Relaxed structures from a DFT study of these cases:
- the reaction Al(Me2amd)* + H(Me2amd)(g) → Al(Me2amd)2* + H* (on O) (Me2amd = N,N'-dimethylacetamidinate) at a top Al atom (originally bonded to 3 O) on bare α-Al2O3(0001)
- a top Al atom (originally bonded to 3 O) carrying 1 Me2amd (the surface has 1 H on its O atoms; Me2amd = N,N'-dimethylacetamidinate) on bare α-Al2O3(0001)
- a top Al atom (originally bonded to 3 O) carrying 2 Me2amd (the surface has 2 H on its O atoms; Me2amd = N,N'-dimethylacetamidinate) on bare α-Al2O3(0001)

They can include metastable forms and reference structures, such as a clean host or a free molecule. Learned potentials proposed many of the starting structures, and made any amorphous part.

A slab (Al56C8H20N4O84), relaxed in r2SCAN+rVV10 with the first 35 atoms held:
172
Lattice="12.5758 0 0 -6.2879 10.891 0 0 0 27.5" pbc="T T F"
Al 0.001 0 6
Al 8.085 1.556 6
Al 3.594 3.112 6
Al -0.897 4.668 6
Al 7.187 6.224 6
Al 2.696 7.78 6
Al -1.796 9.335 6
O 11.002 0.59 6.137
O 1.299 1.069 6.137
O 3.871 1.453 6.137
O 6.511 2.146 6.137
O 9.383 2.625 6.137
O -0.621 3.009 6.137
O 2.019 3.702 6.137
O 4.892 4.181 6.137
O 7.464 4.565 6.137
O -2.472 5.258 6.137
O 0.401 5.737 6.137
O 2.972 6.121 6.137
O 5.612 6.814 6.137
O -4.091 7.293 6.137
O -1.519 7.677 6.137
O 1.121 8.369 6.137
O 3.994 8.848 6.137
O 6.565 9.233 6.137
O -3.37 9.925 6.137
O -0.498 10.404 6.137
O 2.074 10.789 6.137
Al 5.391 1.038 7.002
Al 0.899 2.594 7.002
Al 8.984 4.149 7.002
Al 4.492 5.705 7.002
Al 0.001 7.261 7.002
Al -4.491 8.817 7.002
Al 3.594 10.373 7.002
Al 2.693 0.517 7.283
Al 10.778 2.073 7.28
Al 6.293 3.634 7.285
Al 1.8 5.192 7.283
Al -2.698 6.743 7.282
Al 5.392 8.298 7.288
Al 0.901 9.85 7.284
O 4.277 0.068 8.284
O 6.793 0.564 8.28
O 9.597 0.93 8.274
O -0.206 1.614 8.28
O 2.315 2.12 8.297
O 5.099 2.492 8.288
O 7.865 3.164 8.288
O 10.394 3.657 8.275
O 0.62 4.039 8.276
O 3.371 4.729 8.295
O 5.886 5.227 8.284
O 8.691 5.592 8.275
O -1.107 6.293 8.268
O 1.406 6.788 8.282
O 4.199 7.157 8.289
O 6.963 7.841 8.282
O -3.094 8.345 8.271
O -0.288 8.727 8.292
O 2.483 9.399 8.277
O 4.991 9.896 8.273
O -4.777 10.279 8.287
Al -0.887 4.674 9.144
Al 8.102 1.542 9.18
Al 3.603 3.124 9.203
Al 7.179 6.219 9.193
Al 2.693 7.791 9.19
Al -1.814 9.338 9.18
Al 6.277 10.883 9.181
Al 5.4 1.038 9.533
Al 0.906 2.587 9.547
Al 8.974 4.127 9.606
Al 4.488 5.725 9.585
Al 0.017 7.272 9.605
Al -4.508 8.827 9.608
Al 3.599 10.361 9.583
O -2.263 5.133 10.391
O 8.303 7.185 10.428
O -1.534 7.9 10.445
O 8.383 0.095 10.477
O 11.167 0.473 10.479
O 1.123 1.007 10.499
O 3.936 1.639 10.53
O 6.661 2.024 10.496
O 9.18 2.505 10.471
O -0.574 3.195 10.494
O 2.167 3.566 10.528
O 4.698 4.107 10.491
O 7.483 4.785 10.479
O 0.211 5.639 10.459
O 2.979 6.328 10.503
O 5.78 6.688 10.505
O 1.313 8.269 10.465
O 3.815 8.761 10.498
O 6.555 9.457 10.45
O -3.186 9.785 10.489
O -0.683 10.361 10.513
Al -2.708 6.699 11.233
Al 2.692 0.478 11.517
Al 10.759 2.07 11.482
Al 6.314 3.671 11.453
Al 1.769 5.227 11.518
Al 5.445 8.287 11.501
Al 0.904 9.838 11.494
Al -0.918 4.692 11.715
Al 8.115 1.552 11.767
Al 3.608 3.124 11.817
Al 7.298 6.204 11.84
Al 2.686 7.78 11.779
Al -1.825 9.288 11.796
Al 6.294 10.876 11.766
Al 5.381 1.021 12.331
Al 0.9 2.607 12.412
O -2.055 3.586 12.546
O -1.31 6.264 12.532
O 6.969 0.457 12.603
O 9.615 1.129 12.64
O -0.405 1.536 12.601
O 2.474 2 12.625
O 5.159 2.699 12.608
O 7.734 3.117 12.592
H 9.606 3.912 12.602
O 0.582 4.272 12.624
O 3.199 4.663 12.638
O 8.865 5.827 12.591
O 1.532 6.699 12.646
O 4.226 7.376 12.636
O 6.868 7.768 12.608
O -0.274 8.897 12.576
O 5.19 9.774 12.647
O -4.764 10.443 12.576
O -2.197 10.833 12.627
O 6.111 5.118 12.656
Al 4.527 5.717 12.666
O 2.294 9.3 12.651
Al 3.609 10.358 12.711
O -2.918 8.177 12.773
Al -0.002 7.302 13.123
Al -4.511 8.872 13.214
H 7.346 3.074 13.468
Al -2.675 6.58 13.838
H 1.788 0.287 14.903
N -0.851 7.265 14.87
H -0.889 3.303 14.966
H 9.942 3.345 15.001
H 8.092 4.882 14.99
N -1.739 5.228 15.057
N -4.417 9.12 15.083
H -0.789 9.328 15.096
N 8.575 6.887 15.25
C -1.745 3.818 15.408
C -0.801 6.01 15.473
C -0.651 8.446 15.721
C -4.643 10.429 15.68
H 0.978 4.95 15.821
C 8.047 5.63 15.783
C -4.43 8.016 15.81
H 6.997 5.725 16.069
H -5.66 10.532 16.075
H 0.352 8.495 16.158
C 0.303 5.601 16.388
H -1.723 3.687 16.494
H -1.389 8.469 16.529
H -3.933 10.632 16.487
H 8.616 5.254 16.64
H 0.872 6.457 16.741
H -0.066 5.029 17.24
C 7.622 8.042 17.217
H 6.533 8.142 17.21
H -4.562 8.914 17.741
H 7.887 7.146 17.771

A slab (Al56C8H20N4O84), relaxed in r2SCAN+rVV10 with the first 35 atoms held:
172
Lattice="12.5758 0 0 -6.2879 10.891 0 0 0 27.5" pbc="T T F"
Al 0.001 0 6
Al 8.085 1.556 6
Al 3.594 3.112 6
Al -0.897 4.668 6
Al 7.187 6.224 6
Al 2.696 7.78 6
Al -1.796 9.335 6
O 11.002 0.59 6.137
O 1.299 1.069 6.137
O 3.871 1.453 6.137
O 6.511 2.146 6.137
O 9.383 2.625 6.137
O -0.621 3.009 6.137
O 2.019 3.702 6.137
O 4.892 4.181 6.137
O 7.464 4.565 6.137
O -2.472 5.258 6.137
O 0.401 5.737 6.137
O 2.972 6.121 6.137
O 5.612 6.814 6.137
O -4.091 7.293 6.137
O -1.519 7.677 6.137
O 1.121 8.369 6.137
O 3.994 8.848 6.137
O 6.565 9.233 6.137
O -3.37 9.925 6.137
O -0.498 10.404 6.137
O 2.074 10.789 6.137
Al 5.391 1.038 7.002
Al 0.899 2.594 7.002
Al 8.984 4.149 7.002
Al 4.492 5.705 7.002
Al 0.001 7.261 7.002
Al -4.491 8.817 7.002
Al 3.594 10.373 7.002
Al 2.698 0.516 7.283
Al 10.775 2.075 7.277
Al 6.291 3.631 7.285
Al 1.801 5.191 7.282
Al -2.696 6.745 7.282
Al 5.391 8.297 7.284
Al 0.899 9.853 7.286
O 4.275 0.069 8.284
O 6.794 0.559 8.285
O 9.593 0.929 8.273
O -0.209 1.614 8.277
O 2.308 2.126 8.288
O 5.109 2.491 8.285
O 7.87 3.17 8.281
O 10.397 3.663 8.277
O 0.617 4.043 8.276
O 3.368 4.72 8.301
O 5.883 5.227 8.28
O 8.698 5.596 8.279
O -1.113 6.291 8.276
O 1.403 6.781 8.283
O 4.197 7.155 8.285
O 6.965 7.845 8.277
O -3.091 8.351 8.277
O -0.289 8.715 8.289
O 2.482 9.397 8.277
O 4.989 9.895 8.269
O -4.775 10.285 8.292
Al 8.092 1.549 9.182
Al 3.617 3.103 9.196
Al -0.887 4.675 9.156
Al 7.177 6.221 9.176
Al 2.691 7.785 9.184
Al -1.801 9.347 9.185
Al 6.271 10.879 9.177
Al 0.904 2.59 9.515
Al 5.405 1.036 9.588
Al 8.967 4.128 9.605
Al 4.487 5.715 9.586
Al 0.012 7.274 9.608
Al -4.501 8.837 9.607
Al 3.587 10.363 9.573
O -2.262 5.108 10.431
O 8.303 7.194 10.421
O 6.559 9.471 10.446
O 8.385 0.099 10.49
O 11.167 0.47 10.462
O 1.122 1.034 10.508
O 3.901 1.66 10.488
O 6.692 2.039 10.486
O 9.208 2.51 10.452
O -0.569 3.197 10.488
O 4.692 4.097 10.496
O 7.471 4.793 10.463
O 0.194 5.649 10.475
O 2.982 6.327 10.496
O 5.781 6.703 10.488
O -1.546 7.882 10.463
O 1.314 8.271 10.455
O 3.816 8.769 10.495
O -3.181 9.786 10.511
O -0.685 10.314 10.487
O 2.122 3.56 10.557
Al -2.721 6.684 11.224
Al 10.768 2.059 11.421
Al 2.717 0.497 11.51
Al 6.326 3.662 11.485
Al 1.766 5.233 11.526
Al 5.434 8.304 11.49
Al 0.888 9.844 11.479
Al 8.113 1.588 11.773
Al 3.618 3.115 11.805
Al -0.917 4.712 11.75
Al 7.248 6.23 11.792
Al 2.682 7.789 11.768
Al -1.816 9.282 11.803
Al -6.272 10.888 11.772
Al 0.927 2.619 12.244
O 8.807 5.803 12.547
O 6.987 0.463 12.627
O 9.63 1.151 12.623
O -0.392 1.564 12.573
O 2.484 1.999 12.616
O 5.152 2.7 12.633
O 7.716 3.124 12.611
O -2.052 3.568 12.575
O 0.582 4.268 12.622
O 3.196 4.656 12.633
O 6.09 5.14 12.632
O -1.344 6.279 12.612
O 1.538 6.704 12.618
O 4.221 7.387 12.63
O 6.859 7.79 12.584
O -0.271 8.892 12.586
O 2.288 9.309 12.641
O 5.187 9.792 12.639
O -4.749 10.459 12.568
Al 5.4 1.028 12.707
H 8.453 3.755 12.654
Al 4.506 5.725 12.674
Al 3.6 10.372 12.663
O -2.181 10.83 12.654
O -2.925 8.178 12.839
Al 0.016 7.296 13.149
Al -4.534 8.891 13.218
H -1.743 3.191 13.402
Al -2.828 6.547 13.816
H 7.692 4.928 14.762
H 1.751 0.311 14.948
H 9.638 3.837 15.013
N -0.203 7.226 15.025
H 1.048 8.886 15.032
N 8.329 6.886 15.149
N -4.506 9.141 15.083
N -1.774 5.569 15.172
H -1.267 3.533 15.496
C -2.114 4.218 15.613
C 7.652 5.656 15.573
C -0.666 6.122 15.631
C 0.835 8.03 15.675
C -4.703 10.439 15.707
H 6.59 5.838 15.759
H 1.772 7.479 15.814
C -4.625 8.01 15.755
H -5.72 10.559 16.096
H 0.992 5.042 16.39
H 8.089 5.212 16.474
H -3.996 10.604 16.527
H 0.5 8.412 16.644
H 10.144 4.187 16.66
C 0.095 5.533 16.781
C 7.349 8.005 17.131
H 6.271 8.177 17.069
H -0.483 4.804 17.34
H 0.427 6.316 17.459
H 7.524 7.069 17.652
H -4.808 8.824 17.716

A slab (Al56C8H20N4O84), relaxed in r2SCAN+rVV10 with the first 35 atoms held:
172
Lattice="12.5758 0 0 -6.2879 10.891 0 0 0 27.5" pbc="T T F"
Al 0.001 0 6
Al 8.085 1.556 6
Al 3.594 3.112 6
Al -0.897 4.668 6
Al 7.187 6.224 6
Al 2.696 7.78 6
Al -1.796 9.335 6
O 11.002 0.59 6.137
O 1.299 1.069 6.137
O 3.871 1.453 6.137
O 6.511 2.146 6.137
O 9.383 2.625 6.137
O -0.621 3.009 6.137
O 2.019 3.702 6.137
O 4.892 4.181 6.137
O 7.464 4.565 6.137
O -2.472 5.258 6.137
O 0.401 5.737 6.137
O 2.972 6.121 6.137
O 5.612 6.814 6.137
O -4.091 7.293 6.137
O -1.519 7.677 6.137
O 1.121 8.369 6.137
O 3.994 8.848 6.137
O 6.565 9.233 6.137
O -3.37 9.925 6.137
O -0.498 10.404 6.137
O 2.074 10.789 6.137
Al 5.391 1.038 7.002
Al 0.899 2.594 7.002
Al 8.984 4.149 7.002
Al 4.492 5.705 7.002
Al 0.001 7.261 7.002
Al -4.491 8.817 7.002
Al 3.594 10.373 7.002
Al 2.698 0.515 7.282
Al 10.775 2.074 7.276
Al 6.292 3.632 7.287
Al 1.802 5.192 7.283
Al -2.698 6.744 7.282
Al 5.391 8.297 7.286
Al 0.899 9.852 7.286
O 4.277 0.07 8.282
O 6.795 0.561 8.285
O 9.594 0.927 8.272
O -0.207 1.612 8.277
O 2.31 2.126 8.29
O 5.109 2.492 8.286
O 7.869 3.17 8.283
O 10.398 3.661 8.273
O 0.617 4.042 8.273
O 3.367 4.721 8.305
O 5.883 5.228 8.285
O 8.695 5.596 8.279
O -1.112 6.291 8.272
O 1.404 6.782 8.284
O 4.195 7.154 8.29
O 6.964 7.845 8.279
O -3.092 8.351 8.274
O -0.287 8.717 8.286
O 2.481 9.396 8.279
O 4.989 9.893 8.27
O -4.776 10.286 8.292
Al -0.89 4.677 9.146
Al 8.094 1.549 9.182
Al 3.619 3.105 9.199
Al 7.176 6.223 9.189
Al 2.69 7.785 9.192
Al -1.801 9.346 9.175
Al 6.27 10.877 9.178
Al 0.906 2.59 9.509
Al 5.407 1.039 9.584
Al 8.967 4.13 9.606
Al 4.486 5.718 9.592
Al 0.012 7.271 9.606
Al -4.5 8.836 9.608
Al 3.587 10.358 9.574
O 9.207 2.505 10.446
O -2.264 5.11 10.419
O 8.302 7.194 10.426
O 8.385 0.097 10.489
O 11.169 0.466 10.46
O 1.122 1.039 10.513
O 3.905 1.662 10.491
O 6.69 2.039 10.491
O -0.567 3.191 10.48
O 4.691 4.101 10.502
O 7.478 4.795 10.478
O 0.202 5.642 10.465
O 2.974 6.327 10.51
O 5.778 6.701 10.498
O -1.541 7.886 10.45
O 1.31 8.266 10.465
O 3.812 8.766 10.5
O 6.561 9.47 10.45
O -3.179 9.796 10.497
O -0.682 10.319 10.485
O 2.12 3.558 10.561
Al -2.72 6.692 11.237
Al 10.767 2.049 11.413
Al 2.717 0.497 11.511
Al 6.33 3.667 11.493
Al 1.76 5.232 11.537
Al 5.436 8.297 11.498
Al 0.893 9.848 11.479
Al -0.919 4.693 11.724
Al 8.116 1.59 11.773
Al 3.616 3.119 11.81
Al 7.273 6.227 11.824
Al 2.675 7.784 11.783
Al -1.814 9.294 11.777
Al -6.271 10.881 11.777
Al 0.928 2.609 12.218
O 10.514 3.559 12.545
O 6.988 0.466 12.625
O 9.632 1.145 12.623
O -0.392 1.559 12.571
O 2.483 1.999 12.616
O 5.151 2.708 12.636
O 7.72 3.123 12.614
O 0.576 4.255 12.618
O 3.194 4.661 12.639
O 6.098 5.14 12.646
O 8.832 5.832 12.588
O -1.324 6.252 12.559
O 4.217 7.384 12.638
O 6.86 7.789 12.601
O -0.276 8.905 12.584
O 2.284 9.307 12.646
O 5.185 9.787 12.643
O -4.746 10.453 12.568
Al 5.401 1.036 12.674
H 8.454 3.757 12.671
Al 4.514 5.723 12.677
O 1.521 6.704 12.657
Al 3.598 10.366 12.673
O -2.178 10.833 12.65
O -2.916 8.178 12.768
Al -0.016 7.306 13.128
Al -4.507 8.88 13.204
H -1.766 3.181 13.375
Al -2.71 6.577 13.833
H 1.766 0.3 14.892
H 7.978 4.903 14.921
N -0.849 7.289 14.884
H 9.869 3.408 15.137
N -1.772 5.272 15.111
N -4.42 9.133 15.072
H -0.759 9.351 15.077
H -0.93 3.334 15.207
N 8.528 6.893 15.23
C -1.816 3.886 15.542
C -0.826 6.054 15.515
C 7.953 5.64 15.725
C -0.622 8.48 15.716
C -4.646 10.44 15.671
C -4.469 8.024 15.791
H 0.938 4.995 15.919
H 6.903 5.764 15.995
H 0.387 8.527 16.136
H -5.657 10.536 16.083
C 0.252 5.654 16.464
H -1.349 8.525 16.533
H -3.926 10.648 16.47
H -1.86 3.812 16.633
H 8.493 5.235 16.589
H 0.816 6.512 16.818
C 7.547 8.048 17.184
H 6.463 8.182 17.151
H -0.137 5.094 17.314
H 7.771 7.137 17.731
H -4.622 8.9 17.728

A slab (Al56C8H20N4O84), relaxed in r2SCAN+rVV10 with the first 35 atoms held:
172
Lattice="12.5758 0 0 -6.2879 10.891 0 0 0 27.5" pbc="T T F"
Al 0.001 0 6
Al 8.085 1.556 6
Al 3.594 3.112 6
Al -0.897 4.668 6
Al 7.187 6.224 6
Al 2.696 7.78 6
Al -1.796 9.335 6
O 11.002 0.59 6.137
O 1.299 1.069 6.137
O 3.871 1.453 6.137
O 6.511 2.146 6.137
O 9.383 2.625 6.137
O -0.621 3.009 6.137
O 2.019 3.702 6.137
O 4.892 4.181 6.137
O 7.464 4.565 6.137
O -2.472 5.258 6.137
O 0.401 5.737 6.137
O 2.972 6.121 6.137
O 5.612 6.814 6.137
O -4.091 7.293 6.137
O -1.519 7.677 6.137
O 1.121 8.369 6.137
O 3.994 8.848 6.137
O 6.565 9.233 6.137
O -3.37 9.925 6.137
O -0.498 10.404 6.137
O 2.074 10.789 6.137
Al 5.391 1.038 7.002
Al 0.899 2.594 7.002
Al 8.984 4.149 7.002
Al 4.492 5.705 7.002
Al 0.001 7.261 7.002
Al -4.491 8.817 7.002
Al 3.594 10.373 7.002
Al 2.696 0.515 7.282
Al 10.776 2.073 7.279
Al 6.291 3.631 7.286
Al 1.801 5.192 7.282
Al -2.698 6.744 7.28
Al 5.392 8.298 7.288
Al 0.9 9.853 7.285
O 4.275 0.068 8.28
O 6.793 0.562 8.286
O 9.594 0.93 8.276
O -0.21 1.614 8.279
O 2.307 2.124 8.287
O 5.106 2.492 8.286
O 7.869 3.169 8.285
O 10.397 3.659 8.274
O 0.617 4.041 8.273
O 3.369 4.724 8.299
O 5.885 5.226 8.285
O 8.692 5.595 8.277
O -1.108 6.293 8.266
O 1.408 6.786 8.282
O 4.199 7.156 8.289
O 6.966 7.841 8.283
O -3.094 8.347 8.275
O -0.286 8.719 8.283
O 2.483 9.399 8.279
O 4.99 9.896 8.273
O -4.778 10.281 8.291
Al -0.889 4.678 9.137
Al 8.093 1.548 9.184
Al 3.61 3.106 9.193
Al 7.177 6.217 9.189
Al 2.695 7.79 9.19
Al -1.802 9.344 9.172
Al 6.272 10.881 9.183
Al 0.904 2.588 9.525
Al 5.4 1.036 9.582
Al 8.97 4.127 9.602
Al 4.487 5.719 9.587
Al 0.019 7.275 9.599
Al -4.504 8.83 9.608
Al 3.592 10.366 9.582
O -2.262 5.13 10.394
O 8.306 7.182 10.438
O -1.534 7.892 10.441
O 8.379 0.1 10.488
O 11.163 0.472 10.478
O 1.118 1.021 10.502
O 3.895 1.656 10.487
O 6.683 2.039 10.493
O 9.196 2.511 10.466
O -0.56 3.194 10.494
O 2.141 3.565 10.54
O 4.691 4.1 10.494
O 7.48 4.786 10.484
O 0.215 5.644 10.454
O 2.979 6.33 10.503
O 5.783 6.693 10.501
O 1.312 8.269 10.464
O 3.815 8.765 10.499
O 6.557 9.46 10.452
O -3.183 9.789 10.495
O -0.687 10.318 10.484
Al -2.701 6.7 11.23
Al 2.703 0.491 11.501
Al 10.756 2.076 11.478
Al 6.293 3.654 11.467
Al 1.777 5.234 11.523
Al 5.441 8.292 11.5
Al 0.891 9.847 11.478
Al -0.882 4.699 11.703
Al 8.109 1.58 11.774
Al 3.592 3.114 11.797
Al 7.282 6.209 11.822
Al 2.684 7.789 11.78
Al -1.815 9.293 11.772
Al -6.283 10.883 11.773
Al 0.904 2.612 12.303
O -2.038 3.61 12.54
H 9.704 4.102 12.493
O -1.316 6.259 12.53
O 6.972 0.457 12.617
O 9.612 1.147 12.638
O -0.405 1.552 12.588
O 2.467 1.993 12.615
O 5.112 2.699 12.626
O 7.63 3.074 12.634
O 0.597 4.272 12.619
O 3.199 4.661 12.633
O 6.105 5.124 12.647
O 8.847 5.767 12.612
O 1.531 6.706 12.648
O 4.224 7.377 12.636
O 6.869 7.768 12.608
O -0.28 8.904 12.585
O 2.288 9.31 12.644
O 5.185 9.78 12.647
O -4.755 10.444 12.564
O -2.192 10.824 12.649
Al 5.386 1.031 12.675
Al 4.521 5.717 12.681
O -2.924 8.148 12.746
Al 3.602 10.372 12.689
H 8.113 3.806 13.017
Al -0.006 7.304 13.118
Al -4.505 8.872 13.199
Al -2.676 6.57 13.844
H 1.833 0.3 14.852
H -0.917 3.263 14.905
N -0.854 7.236 14.862
H 9.916 3.322 14.999
N -1.743 5.197 15.044
H 8.067 4.884 15.079
N -4.373 9.134 15.065
H -0.815 9.29 15.145
N 8.587 6.896 15.261
C -1.752 3.781 15.379
C -0.786 5.965 15.44
H 1.04 4.962 15.64
C -4.564 10.456 15.648
C -0.654 8.394 15.744
C 8.063 5.66 15.845
C -4.382 8.043 15.812
H -5.56 10.572 16.09
H 7.026 5.777 16.163
H 0.355 8.446 16.164
C 0.363 5.534 16.286
H -3.815 10.667 16.418
H -1.701 3.643 16.464
H -1.379 8.385 16.565
H 8.657 5.299 16.692
H 0.911 6.384 16.686
H 0.051 4.881 17.101
C 7.715 8.104 17.234
H 6.627 8.222 17.261
H -4.439 8.979 17.728
H 7.983 7.215 17.797
